Relaxed structures from a DFT study of Ge on N's site in AlN (P63mc)

They can include metastable forms and reference structures, such as a clean host or a free molecule. Learned potentials proposed many of the starting structures, and made any amorphous part.

A periodic cell (Al80GeN79, charge +1, net moment 2 μB), relaxed in HSE06:
160
Lattice="-12.4285 0 0 6.2142 -5.3817 9.9579 -1.5536 13.4542 0" pbc="T T T"
Al -12.432 1.777 0.006
Al -6.218 1.796 0.016
Al -3.109 1.804 0.023
Al -4.661 4.481 0.007
Al -6.205 7.168 0.003
Al -3.117 7.169 0.003
Al -7.762 9.877 0.009
Al -1.558 9.876 0.007
Al -12.426 12.557 0.007
Al -9.32 12.556 0.011
N -10.874 4.387 1.769
Al -10.875 6.247 1.802
N -9.275 7.205 1.806
N -0.045 7.205 1.805
N -10.873 -0.906 1.9
N -7.765 -0.905 1.906
N -4.654 -0.889 1.898
N -1.563 -0.901 1.894
N -9.315 1.771 1.892
N -6.216 1.796 1.912
N -3.107 1.803 1.915
N -0.003 1.772 1.898
N -7.778 4.487 1.904
N -4.661 4.482 1.908
N -1.543 4.489 1.904
N -6.213 7.172 1.899
N -3.108 7.173 1.899
N -10.874 9.858 1.896
N -7.761 9.872 1.9
N -4.662 9.868 1.895
N -1.558 9.87 1.897
Al -10.873 0.885 2.485
Al -7.761 0.887 2.492
Al -4.659 0.903 2.496
Al -1.563 0.889 2.487
Al -9.323 3.563 2.474
Al -6.218 3.588 2.498
Al -3.103 3.593 2.5
Al 0.003 3.565 2.476
Al -7.771 6.282 2.48
Al -4.661 6.277 2.481
Al -1.55 6.285 2.48
Al -9.316 8.979 2.482
Al -6.212 8.969 2.481
Al -3.109 8.972 2.481
Al -0.005 8.979 2.482
Al -10.874 11.656 2.49
Al -7.757 11.668 2.486
Al -4.665 11.66 2.489
Al -1.56 11.666 2.479
Ge 1.552 6.24 4.226
N -9.32 -1.789 4.388
N -6.183 -1.757 4.389
N -3.119 -1.796 4.395
N -0.021 -1.756 4.379
N -7.738 0.867 4.393
N -4.656 0.914 4.401
N -1.59 0.874 4.389
N 1.554 0.877 4.389
N -9.272 3.475 4.376
N -0.05 3.476 4.377
N -6.22 3.593 4.401
N -3.101 3.6 4.402
N -7.738 6.298 4.389
N -4.66 6.276 4.379
N -1.583 6.302 4.39
N -6.208 8.97 4.386
N -3.112 8.977 4.388
N -9.265 9.083 4.382
N -0.057 9.084 4.384
Al -7.758 -0.913 4.97
Al -4.648 -0.869 4.989
Al -1.574 -0.899 4.973
Al 1.551 -0.908 4.977
Al -9.289 1.713 4.977
Al -0.033 1.713 4.975
Al -6.21 1.796 4.985
Al -3.11 1.805 4.986
Al -7.787 4.483 4.977
Al -4.661 4.487 4.972
Al -1.534 4.487 4.978
Al -6.175 7.181 4.979
Al -3.146 7.184 4.979
Al -7.716 9.933 4.974
Al -4.663 9.868 4.974
Al -1.602 9.94 4.981
Al 1.554 9.883 4.985
Al 1.553 4.118 5.057
Al -9.069 7.402 5.106
Al -0.252 7.404 5.109
N -6.207 -3.589 6.872
N -3.106 -3.599 6.87
N -0.006 -3.579 6.883
N 3.107 -3.588 6.887
N -7.771 -0.907 6.866
N -4.656 -0.888 6.908
N -1.551 -0.903 6.868
N 1.551 -0.904 6.879
N -6.21 1.792 6.905
N -3.11 1.796 6.905
N 0 1.78 6.873
N 3.106 1.78 6.875
N 1.554 4.435 6.914
N -7.78 4.49 6.875
N -4.66 4.496 6.868
N -1.54 4.493 6.876
N -9.288 7.206 6.939
N -6.211 7.174 6.877
N -3.108 7.176 6.877
N -0.034 7.21 6.942
Al -6.225 -1.8 7.448
Al -3.09 -1.81 7.445
Al -6.215 3.607 7.443
Al -3.105 3.609 7.444
Al 1.553 6.275 7.436
Al -0.002 -1.789 7.477
Al 3.104 -1.791 7.471
Al -7.777 0.88 7.451
Al -4.659 0.901 7.49
Al -1.545 0.882 7.453
Al 1.553 0.887 7.47
Al -0.018 3.566 7.493
Al 3.125 3.566 7.493
Al -7.748 6.271 7.499
Al -4.659 6.282 7.473
Al -1.573 6.273 7.501
Al -6.211 8.968 7.47
Al -3.106 8.969 7.473
Al -0.003 9.009 7.516
Al 3.108 9.005 7.511
N -6.243 -1.821 9.334
N -3.076 -1.824 9.332
N -1.53 0.882 9.343
N 4.637 0.883 9.341
N -6.219 3.619 9.336
N -3.102 3.62 9.338
N 1.551 6.274 9.345
N -4.661 -4.488 9.366
N -1.544 -4.494 9.37
N 1.555 -4.471 9.396
N 4.651 -4.48 9.391
N 0.001 -1.795 9.376
N 3.104 -1.793 9.372
N 1.553 0.891 9.369
N -0.007 3.579 9.381
N 3.113 3.581 9.38
N -7.766 6.281 9.382
N -4.659 6.283 9.37
N -1.554 6.281 9.385
N -4.66 0.892 9.475
Al -4.658 -1.006 9.851
Al -6.291 1.841 9.868
Al -3.03 1.841 9.869
Al -3.098 -3.609 9.955
Al -1.55 -0.905 9.956
Al 4.657 -0.903 9.955
Al -4.661 4.493 9.951
Al 1.553 4.485 9.952
Al 0.006 7.18 9.956
Al 3.098 7.172 9.953

A periodic cell (Al80GeN79, net moment 1 μB), relaxed in HSE06:
160
Lattice="-12.4285 0 0 6.2142 -5.3817 9.9579 -1.5536 13.4542 0" pbc="T T T"
Al -12.425 1.791 0.008
Al -6.222 1.8 0.019
Al -3.106 1.809 0.026
Al -4.661 4.483 0.007
Al -6.214 7.161 0.009
Al -3.105 7.162 0.01
Al -7.774 9.866 0.015
Al -1.546 9.865 0.014
Al -12.425 12.557 0.01
Al -9.326 12.556 0.015
N -10.873 4.398 1.749
N -9.251 7.221 1.755
N -0.046 7.209 1.774
N -10.871 -0.904 1.903
N -7.77 -0.902 1.909
N -4.654 -0.888 1.891
N -1.56 -0.902 1.888
N -9.318 1.78 1.894
N -6.221 1.8 1.913
N -3.104 1.807 1.916
N 0.002 1.779 1.9
N -7.783 4.49 1.904
N -4.661 4.481 1.908
N -1.538 4.49 1.905
N -6.21 7.167 1.904
N -3.103 7.168 1.905
N -10.874 9.855 1.897
N -7.763 9.873 1.905
N -4.659 9.865 1.889
N -1.55 9.867 1.905
Al -10.854 6.269 2.023
Al -10.872 0.888 2.487
Al -7.768 0.892 2.491
Al -4.66 0.905 2.486
Al -1.557 0.89 2.48
Al -9.341 3.58 2.481
Al -6.225 3.596 2.496
Al -3.097 3.599 2.499
Al 0.019 3.58 2.482
Al -7.785 6.293 2.478
Al -4.658 6.277 2.484
Al -1.529 6.291 2.482
Al -9.315 8.962 2.48
Al -6.211 8.967 2.476
Al -3.106 8.969 2.478
Al 0.001 8.957 2.487
Al -10.875 11.649 2.492
Al -7.758 11.668 2.479
Al -4.663 11.658 2.477
Al -1.558 11.662 2.477
Ge 1.555 6.227 4.287
N -9.322 -1.797 4.391
N -6.186 -1.757 4.38
N -3.117 -1.799 4.383
N -0.018 -1.765 4.378
N -7.747 0.869 4.388
N -4.658 0.917 4.389
N -1.586 0.869 4.38
N 1.554 0.871 4.391
N -9.293 3.485 4.388
N -0.05 3.469 4.385
N -6.228 3.6 4.397
N -3.1 3.605 4.398
N -7.742 6.304 4.392
N -4.661 6.279 4.381
N -1.58 6.305 4.396
N -6.206 8.971 4.383
N -3.113 8.976 4.388
N -9.261 9.082 4.384
N -0.053 9.06 4.395
Al -7.76 -0.914 4.965
Al -4.648 -0.871 4.972
Al -1.573 -0.904 4.965
Al 1.552 -0.913 4.978
Al -9.297 1.723 4.979
Al -0.032 1.713 4.974
Al -6.217 1.8 4.971
Al -3.106 1.807 4.97
Al -7.802 4.491 4.978
Al -4.664 4.489 4.967
Al -1.525 4.491 4.979
Al -6.183 7.181 4.978
Al -3.14 7.183 4.979
Al -7.718 9.931 4.971
Al -4.663 9.867 4.97
Al -1.595 9.926 4.981
Al 1.555 9.868 4.986
Al 1.532 4.15 5.116
Al -9.102 7.391 5.117
Al -0.221 7.37 5.148
N -6.204 -3.585 6.871
N -3.107 -3.599 6.867
N -0.009 -3.576 6.886
N 3.107 -3.59 6.893
N -7.769 -0.91 6.86
N -4.655 -0.892 6.879
N -1.554 -0.907 6.858
N 1.551 -0.906 6.881
N -6.215 1.794 6.879
N -3.104 1.798 6.878
N -0.002 1.77 6.874
N 3.109 1.771 6.877
N -7.784 4.489 6.879
N -4.663 4.495 6.861
N -1.538 4.492 6.881
N -6.209 7.174 6.879
N -3.113 7.176 6.881
N 1.551 4.391 6.984
N -9.269 7.217 6.968
N -0.059 7.222 6.992
Al -6.219 -1.796 7.444
Al -3.096 -1.807 7.44
Al -7.771 0.877 7.447
Al -1.55 0.878 7.445
Al -6.216 3.602 7.438
Al -3.107 3.606 7.436
Al 1.55 6.265 7.391
Al -0.006 -1.787 7.477
Al 3.107 -1.792 7.471
Al -4.658 0.902 7.456
Al 1.553 0.886 7.474
Al -0.026 3.551 7.515
Al 3.129 3.552 7.513
Al -7.746 6.27 7.506
Al -4.662 6.28 7.473
Al -1.581 6.271 7.517
Al -6.212 8.968 7.469
Al -3.109 8.969 7.475
Al -0.008 9.013 7.529
Al 3.114 9.006 7.519
N -6.236 -1.812 9.327
N -3.082 -1.817 9.324
N -1.532 0.878 9.329
N 4.645 0.881 9.334
N -6.214 3.612 9.328
N -3.107 3.618 9.323
N 1.552 6.273 9.334
N -4.661 -4.487 9.367
N -1.549 -4.49 9.373
N 1.554 -4.462 9.408
N 4.656 -4.472 9.399
N -0.002 -1.792 9.377
N 3.107 -1.789 9.373
N -4.657 0.895 9.378
N 1.555 0.893 9.373
N -0.018 3.571 9.398
N 3.124 3.573 9.398
N -7.759 6.274 9.391
N -4.661 6.281 9.371
N -1.563 6.275 9.399
Al -4.658 -0.959 9.854
Al -6.255 1.82 9.866
Al -3.056 1.826 9.854
Al -4.661 4.484 9.948
Al 1.554 4.483 9.938
Al 0.008 7.176 9.942
Al 3.098 7.169 9.941
Al -3.104 -3.596 9.956
Al -1.559 -0.9 9.954
Al 4.666 -0.899 9.955

A periodic cell (Al80GeN79, charge -1), relaxed in HSE06:
160
Lattice="-12.4285 0 0 6.2142 -5.3817 9.9579 -1.5536 13.4542 0" pbc="T T T"
Al -12.424 1.798 0.012
Al -9.32 1.793 0.004
Al -6.221 1.803 0.018
Al -3.106 1.811 0.02
Al -7.776 4.488 0.004
Al -4.661 4.486 0.008
Al -1.547 4.487 0.001
Al -6.217 7.165 0.007
Al -3.104 7.165 0.007
Al -7.777 9.862 0.015
Al -1.543 9.861 0.015
Al -12.423 12.557 0.016
Al -9.326 12.556 0.018
N -10.872 4.415 1.771
N -9.262 7.212 1.77
N -0.058 7.211 1.768
N -10.869 -0.904 1.909
N -7.772 -0.903 1.911
N -4.655 -0.888 1.88
N -1.56 -0.898 1.877
N -9.319 1.784 1.898
N -6.222 1.801 1.913
N -3.105 1.809 1.913
N 0.005 1.786 1.903
N -7.781 4.491 1.908
N -4.661 4.483 1.908
N -1.539 4.492 1.906
N -6.211 7.171 1.897
N -3.11 7.173 1.897
N -10.875 9.849 1.904
N -7.766 9.869 1.904
N -4.661 9.87 1.877
N -1.553 9.868 1.904
Al -10.875 6.28 2.149
Al -10.871 0.89 2.492
Al -7.77 0.891 2.493
Al -4.659 0.903 2.48
Al -1.555 0.893 2.475
Al -9.341 3.589 2.495
Al -6.225 3.598 2.501
Al -3.096 3.602 2.502
Al 0.022 3.591 2.496
Al -7.784 6.295 2.496
Al -4.66 6.282 2.488
Al -1.537 6.296 2.495
Al -0.005 8.949 2.5
Al -9.316 8.95 2.499
Al -6.21 8.969 2.474
Al -3.11 8.971 2.476
Al -10.875 11.641 2.5
Al -7.757 11.664 2.476
Al -4.663 11.661 2.467
Al -1.561 11.662 2.475
N -9.32 -1.813 4.396
N -6.182 -1.762 4.377
N -3.116 -1.791 4.375
N -0.024 -1.76 4.377
N -7.745 0.857 4.388
N -4.656 0.915 4.383
N -1.584 0.871 4.376
N 1.556 0.863 4.394
N -9.277 3.465 4.39
N -0.043 3.468 4.391
N -6.222 3.594 4.397
N -3.099 3.603 4.397
N -7.658 6.299 4.392
N -4.66 6.28 4.381
N -1.663 6.303 4.392
Ge 1.553 6.272 4.386
N -6.196 8.979 4.384
N -3.125 8.985 4.388
N -9.245 9.067 4.396
N -0.076 9.067 4.399
Al -7.759 -0.926 4.965
Al -4.649 -0.871 4.967
Al -1.574 -0.898 4.964
Al 1.553 -0.923 4.977
Al -9.294 1.717 4.982
Al -0.027 1.718 4.976
Al -6.217 1.798 4.967
Al -3.104 1.81 4.964
Al -7.801 4.502 4.974
Al -4.661 4.493 4.965
Al -1.519 4.507 4.974
Al -6.161 7.187 4.986
Al -3.161 7.191 4.986
Al 1.555 9.83 4.986
Al -7.717 9.923 4.975
Al -4.664 9.879 4.972
Al -1.6 9.927 4.984
Al 1.555 4.186 5.098
Al -9.076 7.322 5.1
Al -0.245 7.324 5.102
N -6.194 -3.574 6.877
N -3.107 -3.589 6.872
N -0.018 -3.566 6.891
N 3.108 -3.594 6.896
N -7.767 -0.913 6.861
N -4.654 -0.889 6.872
N -1.557 -0.902 6.86
N 1.551 -0.908 6.882
N -6.216 1.794 6.872
N -3.103 1.8 6.87
N -0.005 1.766 6.876
N 3.112 1.765 6.879
N -7.779 4.49 6.88
N -4.661 4.496 6.862
N -1.541 4.494 6.881
N -6.196 7.181 6.891
N -3.124 7.183 6.892
N 1.554 4.377 6.985
N -9.234 7.228 6.987
N -0.087 7.232 6.989
Al 1.553 6.277 7.31
Al -3.099 -1.8 7.447
Al -7.768 0.875 7.448
Al -4.658 0.905 7.449
Al -1.554 0.883 7.449
Al -6.215 3.601 7.437
Al -3.105 3.605 7.437
Al -6.213 -1.791 7.451
Al -0.009 -1.783 7.479
Al 3.108 -1.797 7.468
Al 1.553 0.887 7.472
Al -0.022 3.555 7.505
Al 3.13 3.554 7.507
Al -7.736 6.274 7.512
Al -4.66 6.279 7.483
Al -1.584 6.276 7.514
Al -6.21 8.971 7.475
Al -3.111 8.973 7.479
Al -0.015 9.007 7.516
Al 3.123 9.004 7.512
N -6.229 -1.803 9.335
N -3.088 -1.809 9.332
N -1.539 0.881 9.333
N 4.646 0.881 9.332
N -6.211 3.609 9.326
N -3.109 3.611 9.326
N 1.552 6.277 9.308
N -4.659 -4.485 9.374
N -1.552 -4.487 9.379
N 1.552 -4.456 9.404
N 4.66 -4.462 9.4
N -0.004 -1.787 9.379
N 3.108 -1.785 9.373
N -4.659 0.898 9.354
N 1.553 0.894 9.37
N -0.021 3.573 9.392
N 3.127 3.574 9.393
N -7.751 6.271 9.399
N -4.66 6.278 9.381
N -1.569 6.273 9.401
Al -4.658 -0.936 9.877
Al -6.248 1.815 9.873
Al -3.072 1.817 9.874
Al 1.553 4.492 9.918
Al 0.012 7.174 9.921
Al 3.095 7.17 9.92
Al -4.661 4.478 9.956
